Relaxed point defects in Au2SiO3 (P41)

Each is one defect in a periodic cell, named by the atoms that it adds and removes. Nearby atoms may have rearranged, and its site needn't be the most stable one. Unless it was free, the lattice is the bulk crystal's, which may come from another functional.

One Si vacancy (Au16O24Si7, charge -4), loosely relaxed in r2SCAN:
47
Lattice="0 0 9.6082 9.7965 0 0 0 9.7965 0" pbc="T T T"
O 0.466 5.104 0.76
O 9.378 2.701 1.353
O 7.666 4.754 1.367
Si 9.181 4.275 1.642
Au 8.134 1.242 2.009
Au 6.511 6.321 1.965
O 4.545 0.632 2.132
O 5.166 7.733 2.538
O 7.064 9.477 2.688
Si 5.394 9.372 2.855
O 9.534 4.593 3.195
Au 3.69 6.585 3.248
Au 8.507 8.198 3.29
O 2.251 5.25 3.833
O 0.359 7.082 3.811
Si 0.675 5.522 4.113
Au 3.25 3.623 4.547
O 5.18 9.419 4.504
Au 1.621 8.497 4.562
O 4.463 2.128 5.15
O 2.701 0.248 5.229
Si 4.288 0.538 5.471
Au 6.098 3.217 5.641
O 0.36 5.134 5.645
Au 1.222 1.568 5.711
O 7.608 4.563 5.989
O 9.323 2.645 6.058
Au 8.094 1.036 6.444
Si 9.104 4.193 6.449
Au 6.372 6.116 6.414
O 5.017 7.569 6.729
O 7.101 9.108 6.75
O 4.707 0.27 6.997
Au 3.476 6.543 7.542
Au 8.524 7.928 7.604
Si 5.655 8.876 7.606
O 9.383 4.498 8.006
O 2.008 0.892 8.249
O 5.418 2.744 8.278
Au 3.76 3.79 8.347
O 2.154 5.166 8.317
Au 1.335 8.847 8.38
O 0.295 6.995 8.519
Si 0.653 5.453 8.791
O 5.848 8.607 9.111
Au 0.828 1.744 9.562
Au 6.477 3.722 9.591

One Si vacancy (Au16O24Si7, charge -3, atomic moments summing to 0.9 μB), loosely relaxed in r2SCAN:
47
Lattice="0 0 9.6082 9.7965 0 0 0 9.7965 0" pbc="T T T"
Au 6.468 3.7 0.019
O 0.458 5.112 0.76
O 9.382 2.7 1.341
O 7.655 4.731 1.353
Si 9.181 4.275 1.644
Au 8.132 1.241 2.001
Au 6.506 6.32 1.96
O 4.564 0.647 2.113
O 5.167 7.737 2.53
O 7.072 9.475 2.676
Si 5.4 9.378 2.841
O 9.522 4.594 3.194
Au 3.689 6.588 3.241
Au 8.513 8.197 3.28
O 2.249 5.245 3.823
O 0.363 7.084 3.808
Si 0.675 5.523 4.107
Au 3.252 3.626 4.54
O 5.183 9.432 4.493
Au 1.626 8.499 4.556
O 2.704 0.253 5.235
O 4.464 2.141 5.175
Si 4.294 0.541 5.466
Au 6.101 3.213 5.648
O 0.359 5.134 5.642
Au 1.231 1.568 5.7
O 7.605 4.543 6.012
O 9.339 2.636 6.066
Au 8.105 1.026 6.433
Si 9.115 4.188 6.447
Au 6.378 6.109 6.424
O 5.018 7.562 6.723
O 7.106 9.103 6.736
O 4.71 0.27 6.997
Au 3.486 6.545 7.552
Au 8.52 7.923 7.596
Si 5.662 8.872 7.595
O 9.394 4.495 8.008
O 1.979 0.884 8.26
O 5.37 2.756 8.336
O 2.164 5.174 8.337
Au 3.746 3.825 8.369
Au 1.305 8.847 8.376
O 0.304 7.001 8.508
Si 0.652 5.456 8.795
O 5.862 8.598 9.099
Au 0.814 1.753 9.565

One Au vacancy (Au15O24Si8, charge -1), loosely relaxed in r2SCAN:
47
Lattice="0 0 9.6082 9.7965 0 0 0 9.7965 0" pbc="T T T"
Si 4.203 0.63 0.294
Au 6.155 3.283 0.587
O 0.349 5.181 0.711
O 9.418 2.668 1.202
O 7.589 4.606 1.158
Si 9.135 4.192 1.534
Au 8.203 1.213 1.779
Au 6.494 6.169 1.793
O 4.588 0.387 1.863
O 5.177 7.62 2.344
O 7.092 9.394 2.361
Si 5.521 9.172 2.695
Au 3.613 6.511 2.979
Au 8.564 8.148 2.988
O 9.388 4.607 3.096
O 2.17 5.196 3.543
O 0.394 7.105 3.598
Si 0.621 5.527 3.917
Au 3.283 3.644 4.199
Au 1.65 8.581 4.208
O 5.208 9.444 4.264
O 2.712 0.402 4.803
O 4.599 2.204 4.763
Si 4.285 0.65 5.127
Au 1.229 1.657 5.405
Au 6.167 3.309 5.395
O 0.373 5.211 5.487
O 9.399 2.711 5.989
O 7.613 4.61 5.968
Si 9.161 4.28 6.341
Au 8.156 1.215 6.585
Au 6.505 6.174 6.608
O 4.629 0.379 6.679
O 5.193 7.62 7.158
O 7.117 9.379 7.164
Si 5.548 9.161 7.544
Au 3.626 6.513 7.813
Au 8.591 8.13 7.805
O 9.432 4.602 7.893
O 2.187 5.196 8.385
O 0.401 7.09 8.434
Si 0.641 5.52 8.775
Au 3.29 3.611 8.986
Au 1.645 8.609 9.028
O 5.249 9.451 9.095
O 4.595 2.178 9.527
O 2.679 0.396 9.566

One interstitial O atom (Au16O25Si8, charge -2), loosely relaxed in r2SCAN:
49
Lattice="0 0 9.6082 9.7965 0 0 0 9.7965 0" pbc="T T T"
O 4.572 2.406 0.053
Si 4.3 0.82 0.277
Au 3.148 3.899 0.405
O 9.31 5.237 0.532
Au 1.171 1.707 0.586
O 1.857 5.431 0.734
Au 6.06 3.278 1.12
O 9.264 2.638 1.186
Au 3.389 6.682 1.296
Si 9.045 4.197 1.688
O 4.666 0.391 1.798
Au 8.142 1.07 1.787
O 5.113 7.58 2.011
O 7.471 4.276 2.199
Au 6.392 6.005 2.176
O 7.123 9.205 2.319
Si 5.521 9.04 2.551
Au 8.662 7.965 2.891
O 0.144 4.415 3.004
O 0.572 7.01 3.43
O 2.505 5.332 3.95
Si 0.92 5.476 3.948
Au 1.713 8.568 4.02
O 5.169 9.226 4.12
Au 3.525 3.663 4.24
O 2.753 0.409 4.62
O 4.792 2.052 4.573
Si 4.339 0.542 4.958
Au 1.309 1.687 5.298
Au 6.271 3.194 5.382
O 0.238 5.282 5.405
O 9.512 2.726 5.984
O 7.622 4.492 6.151
Si 9.244 4.301 6.397
O 4.653 0.221 6.505
Au 8.267 1.211 6.552
Au 6.561 6.08 6.81
O 7.178 9.383 7.103
O 5.335 7.571 7.438
Si 5.61 9.16 7.491
O 1.98 5.392 7.823
Au 3.571 6.526 7.755
O 9.553 4.602 7.919
Au 8.614 8.179 7.956
O 0.337 7.189 8.799
Si 0.743 5.552 8.944
O 5.286 9.731 8.966
Au 1.667 8.656 9.175
O 2.744 0.556 9.53

One interstitial O atom (Au16O25Si8, charge -1, atomic moments summing to 0.9 μB), loosely relaxed in r2SCAN:
49
Lattice="0 0 9.6082 9.7965 0 0 0 9.7965 0" pbc="T T T"
O 4.535 2.416 0.074
Si 4.28 0.82 0.275
Au 3.122 3.904 0.382
O 9.29 5.231 0.537
Au 1.164 1.717 0.582
O 1.848 5.445 0.735
Au 6.036 3.272 1.138
O 9.258 2.636 1.186
Au 3.384 6.685 1.306
Si 9.025 4.186 1.702
O 4.624 0.371 1.79
Au 8.121 1.066 1.768
O 5.093 7.567 2.024
O 7.457 4.265 2.209
Au 6.378 5.995 2.186
O 7.104 9.199 2.292
Si 5.504 9.039 2.548
Au 8.649 7.972 2.881
O 0.144 4.424 2.997
O 0.568 7.019 3.419
O 2.516 5.344 3.902
Si 0.93 5.488 3.932
Au 1.698 8.588 4.012
O 5.167 9.239 4.115
Au 3.532 3.669 4.213
O 2.75 0.417 4.622
O 4.793 2.067 4.58
Si 4.338 0.553 4.956
Au 1.304 1.687 5.297
Au 6.271 3.214 5.395
O 0.286 5.285 5.409
O 9.506 2.729 5.983
O 7.635 4.514 6.166
Si 9.256 4.304 6.377
O 4.655 0.218 6.501
Au 8.258 1.21 6.55
Au 6.574 6.098 6.83
O 7.183 9.369 7.115
O 5.318 7.576 7.46
Si 5.61 9.173 7.494
Au 3.616 6.498 7.812
O 9.623 4.624 7.89
Au 8.637 8.164 7.923
O 2.104 5.271 7.981
O 0.406 7.161 8.705
Si 0.703 5.544 8.985
O 5.276 9.751 8.963
Au 1.68 8.658 9.151
O 2.721 0.568 9.506

One interstitial Au atom (Au17O24Si8, charge +1), loosely relaxed in r2SCAN:
49
Lattice="0 0 9.6082 9.7965 0 0 0 9.7965 0" pbc="T T T"
O 4.571 2.145 0.034
O 2.695 0.313 0.119
Si 4.266 0.591 0.446
Au 1.181 1.614 0.518
O 0.367 5.214 0.452
Au 6.122 3.342 0.627
Au 4.376 5.486 0.676
O 9.331 2.734 0.923
O 7.6 4.695 1.084
Si 9.166 4.3 1.338
Au 8.14 1.303 1.74
O 4.613 0.357 2.007
Au 6.624 6.261 1.963
O 7.166 9.536 2.562
O 5.395 7.672 2.801
O 9.525 4.59 2.882
Si 5.603 9.284 2.937
Au 8.646 8.21 3.003
Au 3.743 6.55 3.125
O 2.267 5.195 3.413
O 0.482 7.098 3.445
Si 0.704 5.518 3.77
Au 1.694 8.551 4.199
Au 3.25 3.685 4.345
O 5.262 9.684 4.455
O 2.671 0.372 4.906
O 4.385 2.296 5.284
O 0.41 5.14 5.31
Si 4.199 0.688 5.364
Au 1.123 1.61 5.373
Au 6.069 3.389 5.498
O 7.609 4.715 5.62
O 9.266 2.68 5.827
Si 9.099 4.272 6.114
Au 6.522 6.176 6.517
Au 8.048 1.215 6.564
O 4.486 0.22 6.879
O 7.058 9.387 7.282
O 5.246 7.496 7.385
O 9.307 4.631 7.68
Au 8.619 8.147 7.707
Si 5.518 9.075 7.686
Au 3.628 6.348 7.776
O 2.112 4.99 8.033
O 0.502 7.079 8.135
Si 0.612 5.494 8.489
Au 3.211 3.477 8.873
Au 1.694 8.525 8.942
O 5.219 9.359 9.25

O in place of one Si atom (Au16O25Si7, charge -2), loosely relaxed in r2SCAN:
48
Lattice="0 0 9.6082 9.7965 0 0 0 9.7965 0" pbc="T T T"
O 4.879 0.81 0.402
Au 6.308 3.401 0.706
O 0.411 5.326 0.722
O 9.46 2.835 1.252
O 7.648 4.806 1.296
Si 9.203 4.395 1.586
Au 8.249 1.327 1.849
O 4.678 0.784 1.9
Au 6.487 6.397 1.851
O 5.155 7.859 2.427
O 7.16 9.51 2.408
Si 5.556 9.415 2.692
O 9.51 4.689 3.146
Au 3.649 6.715 3.159
Au 8.529 8.212 3.211
O 2.246 5.358 3.767
O 0.263 7.109 4.004
Si 0.666 5.543 4.122
O 5.228 9.781 4.233
Au 1.593 8.557 4.52
Au 3.254 3.774 4.556
O 2.722 0.38 4.9
Si 4.258 0.655 5.349
O 4.403 2.283 5.304
Au 1.193 1.544 5.606
O 0.444 4.979 5.616
Au 6.123 3.24 5.684
O 7.681 4.505 5.976
O 9.319 2.53 6.202
Au 6.426 6.069 6.301
Si 9.167 4.114 6.468
O 4.976 7.442 6.526
Au 8.049 0.967 6.609
O 4.64 0.163 6.82
O 7.027 9.052 6.945
Au 3.582 6.288 7.479
Si 5.48 8.722 7.51
Au 8.557 7.888 7.592
O 9.431 4.497 8.013
O 2.082 0.927 8.191
O 0.481 6.986 8.214
Au 1.418 8.879 8.219
O 2.245 5.049 8.42
Si 0.715 5.485 8.739
O 5.371 8.4 9.016
Au 3.356 3.445 9.104
Au 0.921 1.828 9.494
O 4.927 2.193 9.54

O in place of one Si atom (Au16O25Si7, charge -1, atomic moments summing to 0.9 μB), loosely relaxed in r2SCAN:
48
Lattice="0 0 9.6082 9.7965 0 0 0 9.7965 0" pbc="T T T"
O 4.847 2.199 0.009
O 4.704 0.822 0.472
O 0.373 5.337 0.745
Au 6.266 3.362 0.803
O 9.475 2.824 1.253
O 7.627 4.754 1.378
Si 9.195 4.385 1.622
Au 8.238 1.324 1.863
Au 6.474 6.383 1.857
O 4.622 0.797 1.951
O 5.126 7.866 2.346
O 7.139 9.522 2.425
Si 5.535 9.402 2.688
Au 3.652 6.71 3.127
O 9.551 4.642 3.175
Au 8.523 8.214 3.196
O 2.27 5.363 3.794
O 0.28 7.111 3.956
Si 0.686 5.549 4.127
O 5.195 9.713 4.236
Au 3.274 3.764 4.543
Au 1.597 8.551 4.514
O 2.72 0.355 4.993
O 4.432 2.263 5.255
Si 4.28 0.641 5.356
Au 1.23 1.562 5.634
O 0.443 5.028 5.636
Au 6.139 3.227 5.669
O 7.683 4.491 6.014
O 9.366 2.55 6.195
Au 6.426 6.046 6.344
Au 8.086 0.955 6.437
Si 9.186 4.131 6.473
O 4.988 7.439 6.561
O 7.072 9.016 6.624
O 4.685 0.181 6.837
Au 8.542 7.847 7.415
Si 5.61 8.751 7.441
Au 3.605 6.325 7.54
O 9.47 4.476 8.025
O 1.938 0.889 8.166
O 0.419 6.992 8.233
Au 1.246 8.878 8.196
O 2.258 5.119 8.501
Si 0.702 5.495 8.773
O 5.73 8.491 8.958
Au 3.352 3.521 9.193
Au 0.866 1.848 9.493

O in place of one Au atom (Au15O25Si8, charge +1), loosely relaxed in r2SCAN:
48
Lattice="0 0 9.6082 9.7965 0 0 0 9.7965 0" pbc="T T T"
Si 4.409 0.733 0.2
Au 6.287 3.322 0.585
O 0.331 5.206 0.778
O 9.348 2.692 1.187
O 7.578 4.65 1.381
Si 9.15 4.209 1.628
Au 8.096 1.261 1.704
O 4.555 0.481 1.778
Au 6.461 6.242 1.868
O 5.073 7.688 2.239
O 7.032 9.423 2.304
Si 5.453 9.222 2.639
Au 8.475 8.123 2.921
Au 3.583 6.567 3.033
O 9.485 4.536 3.181
O 0.296 7.093 3.608
O 2.205 5.294 3.782
Si 0.611 5.543 4.024
Au 1.556 8.572 4.186
O 5.117 9.481 4.191
Au 3.239 3.675 4.398
O 2.621 0.381 4.788
O 4.493 2.18 4.952
Si 4.192 0.598 5.145
Au 1.192 1.665 5.443
Au 6.117 3.232 5.509
O 0.313 5.243 5.586
O 7.577 4.541 5.986
O 9.4 2.7 6.131
Si 9.122 4.276 6.418
Au 8.119 1.173 6.571
O 4.543 0.17 6.66
Au 6.483 6.065 6.68
O 7.095 9.276 7.047
O 5.192 7.467 7.325
Si 5.553 9.04 7.508
Au 8.604 8.109 7.77
Au 3.613 6.369 7.948
O 9.328 4.666 7.974
O 2.115 5.119 8.418
O 0.433 7.128 8.5
Si 0.583 5.535 8.837
Au 3.288 3.561 8.94
Au 1.68 8.694 8.856
O 5.315 9.432 9.064
O 2.856 0.522 9.219
O 4.801 2.249 9.347
O 2.149 1.797 9.598

O in place of one Au atom (Au15O25Si8, charge -1), loosely relaxed in r2SCAN:
48
Lattice="0 0 9.6082 9.7965 0 0 0 9.7965 0" pbc="T T T"
Si 4.116 0.667 0.375
Au 6.076 3.274 0.573
O 0.113 5.364 0.661
O 2.545 0.557 0.814
O 9.396 2.79 1.171
O 7.437 4.604 1.289
Si 9.033 4.29 1.536
Au 8.25 1.292 1.797
O 4.81 0.57 1.866
Au 6.404 6.227 1.858
O 5.168 7.755 2.384
O 7.203 9.428 2.396
Si 5.619 9.285 2.726
Au 3.613 6.604 3.001
O 9.359 4.708 3.081
Au 8.618 8.187 3.106
O 2.179 5.229 3.484
O 0.39 7.116 3.8
Si 0.641 5.521 3.941
Au 3.293 3.706 4.215
Au 1.682 8.594 4.304
O 5.297 9.572 4.293
O 2.751 0.455 4.743
O 4.576 2.285 4.884
Si 4.301 0.707 5.16
Au 1.197 1.616 5.368
Au 6.163 3.366 5.485
O 0.458 5.049 5.477
O 9.315 2.605 5.922
O 7.666 4.628 6
Si 9.193 4.178 6.328
Au 6.516 6.179 6.627
O 4.555 0.361 6.714
Au 8.057 1.197 6.69
O 5.15 7.598 7.137
O 6.983 9.453 7.452
Si 5.399 9.133 7.634
Au 8.472 8.116 7.821
O 9.532 4.426 7.88
Au 3.614 6.495 7.871
O 0.339 7 8.121
Au 1.524 8.653 8.468
O 2.188 5.25 8.606
Si 0.587 5.509 8.738
O 2.495 0.55 8.874
Au 3.333 3.646 9.014
O 4.919 9.29 9.162
O 4.594 2.118 9.382

Si in place of one O atom (Au16O23Si9, charge +2), loosely relaxed in r2SCAN:
48
Lattice="0 0 9.6082 9.7965 0 0 0 9.7965 0" pbc="T T T"
Si 4.449 0.572 0.431
O 2.859 0.163 0.647
O 4.439 2.182 0.758
O 0.364 5.281 0.804
Au 6.128 3.235 1.04
Au 1.481 1.596 1.166
O 9.53 2.7 1.222
O 7.656 4.519 1.301
Au 8.256 1.143 1.523
Si 9.222 4.262 1.618
Au 6.522 6.137 1.716
O 7.243 9.186 1.693
O 5.155 7.614 2.037
Si 5.631 9.185 2.04
Au 8.63 8.092 2.721
Au 3.635 6.551 2.859
O 9.538 4.5 3.184
O 5.426 0.034 3.515
Si 1.785 1.678 3.624
O 2.245 5.279 3.637
O 0.344 7.078 3.654
Au 1.743 8.539 3.886
Si 0.658 5.522 4.031
O 2.897 0.488 4.13
Au 9.466 0.726 4.062
Au 3.273 3.615 4.136
Si 4.498 0.643 4.662
O 4.638 2.263 4.785
Au 6.217 3.345 5.471
O 0.414 5.207 5.579
O 4.727 9.673 6.033
O 9.561 2.687 6.095
O 7.66 4.581 6.146
Si 9.236 4.221 6.45
Au 8.295 1.209 6.489
Au 6.604 6.132 6.906
O 7.183 9.401 7.059
Si 5.585 9.184 7.328
O 5.389 7.603 7.637
Au 8.68 8.18 7.8
O 9.558 4.615 7.989
Au 3.788 6.495 8.179
O 0.506 7.152 8.496
O 5.008 0.266 8.562
O 2.301 5.196 8.637
Si 0.722 5.572 8.855
Au 1.732 8.519 9.368
Au 3.282 3.651 9.513

Si in place of one O atom (Au16O23Si9, charge +1, atomic moments summing to 0.8 μB), loosely relaxed in r2SCAN:
48
Lattice="0 0 9.6082 9.7965 0 0 0 9.7965 0" pbc="T T T"
Si 4.446 0.576 0.422
O 2.86 0.175 0.619
O 4.442 2.185 0.743
O 0.37 5.302 0.824
Au 6.133 3.243 1.023
Au 1.465 1.603 1.158
O 9.516 2.723 1.18
O 7.66 4.539 1.287
Au 8.255 1.141 1.489
Si 9.22 4.266 1.62
O 7.231 9.177 1.645
Au 6.498 6.144 1.695
O 5.135 7.629 2
Si 5.63 9.191 2.025
Au 8.609 8.071 2.701
Au 3.62 6.567 2.841
O 9.536 4.49 3.189
O 5.443 0.015 3.514
Si 1.797 1.686 3.605
O 2.245 5.306 3.657
O 0.313 7.066 3.662
Au 1.743 8.519 3.891
Au 9.523 0.712 4.047
Si 0.66 5.519 4.034
O 2.911 0.48 4.148
Au 3.254 3.587 4.134
Si 4.507 0.627 4.66
O 4.668 2.233 4.806
Au 6.236 3.325 5.485
O 0.41 5.205 5.587
O 4.73 9.632 6.023
O 9.57 2.698 6.169
O 7.662 4.593 6.154
Au 8.311 1.202 6.527
Si 9.236 4.23 6.471
Au 6.604 6.133 6.925
O 7.181 9.386 7.065
Si 5.586 9.179 7.326
O 5.394 7.604 7.668
Au 8.681 8.185 7.817
O 9.536 4.649 8.011
Au 3.784 6.498 8.189
O 5.006 0.269 8.549
O 0.509 7.161 8.505
O 2.29 5.198 8.633
Si 0.718 5.584 8.874
Au 1.744 8.519 9.37
Au 3.281 3.653 9.507

Au in place of one O atom (Au17O23Si8, charge +1), relaxed in r2SCAN:
48
Lattice="0 0 9.6082 9.7965 0 0 0 9.7965 0" pbc="T T T"
O 2.548 0.287 0.322
Si 4.102 0.856 0.298
Au 1.121 1.707 0.603
O 0.205 5.364 0.692
O 9.27 2.838 0.968
O 7.452 4.688 1.348
Si 9.016 4.375 1.515
Au 8.143 1.279 1.596
O 4.734 0.755 1.789
Au 6.403 6.345 1.784
O 5.041 7.851 2.106
O 7.129 9.448 2.24
Si 5.528 9.346 2.555
Au 3.564 6.643 2.864
Au 8.528 8.129 2.947
O 9.47 4.509 3.063
O 2.231 5.252 3.566
O 0.285 7.032 3.675
Si 0.649 5.462 3.928
O 5.217 9.549 4.123
Au 1.569 8.527 4.199
Au 3.282 3.672 4.278
O 2.67 0.35 4.751
O 4.494 2.193 4.992
Si 4.241 0.582 5.099
Au 1.153 1.519 5.45
Au 6.129 3.264 5.528
O 0.416 5.012 5.468
O 9.332 2.543 6.112
O 7.644 4.53 6.057
Si 9.204 4.151 6.382
O 4.612 0.06 6.582
Au 8.069 1.133 6.881
Au 6.566 6.007 6.933
O 7.089 9.256 7.464
O 5.251 7.418 7.587
Si 5.48 9.019 7.651
Au 8.684 8.005 7.844
O 9.559 4.48 7.916
Au 5.837 2.333 8.132
O 0.618 6.966 8.202
Au 3.733 6.239 8.257
O 2.288 4.907 8.716
Si 0.747 5.432 8.783
Au 1.672 8.483 9.055
O 4.966 9.547 9.087
Au 3.421 3.013 9.261
Au 5.661 4.629 9.418

Au in place of one O atom (Au17O23Si8, charge -1), loosely relaxed in r2SCAN:
48
Lattice="0 0 9.6082 9.7965 0 0 0 9.7965 0" pbc="T T T"
Si 4.372 0.975 0.348
Au 1.267 1.747 0.61
O 0.068 5.251 0.862
Au 5.835 2.744 0.974
O 9.377 2.639 1.306
O 7.394 4.285 1.372
Au 8.096 1.101 1.711
Si 8.974 4.185 1.668
O 4.448 0.194 1.802
Au 6.337 5.924 1.793
O 7.028 9.21 2.129
O 5.081 7.46 2.18
Si 5.458 8.995 2.552
Au 3.509 6.382 2.869
Au 8.539 8.036 2.858
O 9.288 4.524 3.226
O 2.088 5.068 3.503
O 0.373 7.062 3.586
Au 3.394 3.516 3.937
Si 0.575 5.478 3.959
Au 1.667 8.569 4.126
O 5.246 9.257 4.135
O 4.833 2.08 4.443
O 2.786 0.385 4.68
Si 4.388 0.579 4.943
Au 1.42 1.719 5.509
Au 6.213 3.234 5.512
O 0.309 5.253 5.533
O 9.537 2.725 6.166
O 7.635 4.485 6.402
O 4.735 0.32 6.495
Si 9.258 4.291 6.527
Au 8.279 1.212 6.665
Au 3.345 3.691 6.675
Au 6.543 6.115 6.943
O 7.193 9.367 7.156
O 5.265 7.637 7.441
Si 5.605 9.23 7.527
Au 8.654 8.169 7.931
O 9.767 4.662 8.004
Au 3.738 6.552 8.297
O 0.462 7.19 8.662
O 5.292 0.031 8.985
Si 0.76 5.624 9.051
Au 1.749 8.725 9.117
Au 3.709 3.26 9.179
O 2.339 5.425 9.216
O 2.798 0.627 9.499

Au in place of one O atom (Au17O23Si8, charge -3), loosely relaxed in r2SCAN:
48
Lattice="0 0 9.6082 9.7965 0 0 0 9.7965 0" pbc="T T T"
Au 2.202 8.612 0.304
Si 3.904 0.748 0.425
Au 6.114 3.195 0.551
O 0.357 4.995 0.717
Au 1.903 1.733 1.218
O 7.611 4.413 1.191
O 9.489 2.529 1.368
Si 9.156 4.077 1.587
Au 8.231 1.011 1.659
Au 6.472 6.006 1.702
O 4.696 0.346 1.822
O 7.141 9.125 1.975
O 5.148 7.497 2.12
Si 5.599 9.021 2.506
Au 8.638 7.966 2.717
Au 3.539 6.402 2.764
O 9.368 4.529 3.132
O 2.16 5.083 3.543
O 0.447 7.015 3.477
Au 3.291 3.403 3.924
Si 0.62 5.461 3.927
Au 1.789 8.511 3.928
O 5.488 9.284 4.104
O 4.815 2.059 4.339
O 2.92 0.247 4.432
Si 4.427 0.526 4.829
Au 6.172 3.322 5.175
O 0.283 5.263 5.492
O 7.48 4.73 5.902
O 9.257 2.803 6.022
Au 2.289 2.593 6.318
Si 9.025 4.341 6.349
O 4.756 0.402 6.409
Au 6.385 6.26 6.614
Au 8.111 1.351 6.755
O 5.155 7.712 7.276
O 7.053 9.544 7.445
Si 5.446 9.298 7.55
O 9.233 4.796 7.892
Au 3.497 6.69 7.928
Au 1.852 0.776 8.16
Au 8.474 8.303 8.196
O 1.995 5.383 8.331
Si 0.471 5.64 8.835
Au 3.1 3.669 8.858
O 0.151 7.196 8.911
O 4.868 9.634 8.992
O 4.511 2.237 9.495
